Relaxed structures from a DFT study of these cases:
- solid Mo(C5H5)(CF3)(CO)3 (CF3 has SMILES F[C-](F)F); molecular crystal, 1 formula unit per primitive cell
- gaseous Mo(C5H5)(CF3)(CO)3 (CF3 has SMILES F[C-](F)F); 1 formula unit per primitive cell

They can include metastable forms, forms that only their symmetry keeps from distorting, and reference structures, such as a clean host or a free molecule. Many lattices were held, and may come from another functional.

The crystal (9 C, 3 F, 5 H, 1 Mo and 3 O atoms), relaxed in rev-vdW-DF2 with the lattice free:
21
Lattice="6.4112 -0.0067 -0.0178 -1.9282 6.2507 -0.0256 -0.8517 -2.4552 6.2987" pbc="T T T"
C 0.283 0.041 0.249
H 5.021 1.523 0.362
H 0.475 5.594 0.476
C 1.65 0.116 0.644
C -0.352 1.273 0.582
C 1.868 1.402 1.225
C 0.626 2.121 1.186
H 0.468 3.137 1.539
H 2.809 1.784 1.612
F 4.289 3.657 1.688
F 2.431 4.829 1.781
C 3.649 4.654 2.436
Mo 0.363 0.308 2.618
C 1.471 -1.014 3.612
C 5.127 0.697 3.644
F 3.312 4.018 3.611
O 0.236 4.482 4.137
C 1.001 1.312 4.218
O 4.172 0.964 4.257
O 1.341 1.855 5.189
H 3.434 2.979 6.027

A free molecule (9 C, 3 F, 5 H, 1 Mo and 3 O atoms), relaxed in rev-vdW-DF2:
21
pbc="F F F"
H -1.89 2.201 -0.745
H 0.304 1.88 -2.312
H -1.15 1.748 1.823
H 2.385 1.232 -0.702
H 1.477 1.147 1.835
O -2.094 -1.116 -2.705
O -2.698 -1.735 1.102
O 1.523 -2.351 -1.911
F 0.48 -2.937 1.273
F 2.095 -1.454 1.33
F 0.322 -1.195 2.596
C -1.412 -0.817 -1.81
C -1.774 -1.248 0.592
C 0.858 -1.632 -1.287
C 0.712 -1.585 1.321
C -0.897 1.92 -0.405
C 0.263 1.751 -1.233
C -0.506 1.692 0.948
C 1.362 1.42 -0.385
C 0.885 1.388 0.956
Mo -0.246 -0.311 -0.281

A free molecule (9 C, 3 F, 5 H, 1 Mo and 3 O atoms), relaxed in rev-vdW-DF2:
21
pbc="F F F"
H 1.628 2.431 0.12
H 1.079 1.601 -2.39
H 2.03 0.235 1.652
H 1.197 -1.097 -2.437
H 1.764 -1.947 0.071
O -2.499 1.706 -1.933
O -1.856 2.102 1.892
O -2.371 -2.115 -1.163
F -0.142 -0.667 2.819
F -2.126 -1.262 2.099
F -0.357 -2.431 1.541
C -1.735 1.131 -1.269
C -1.361 1.352 1.155
C -1.682 -1.275 -0.749
C -0.819 -1.131 1.698
C 1.582 1.397 -0.215
C 1.296 0.958 -1.54
C 1.796 0.242 0.591
C 1.355 -0.466 -1.565
C 1.655 -0.913 -0.246
Mo -0.433 0.148 -0.131
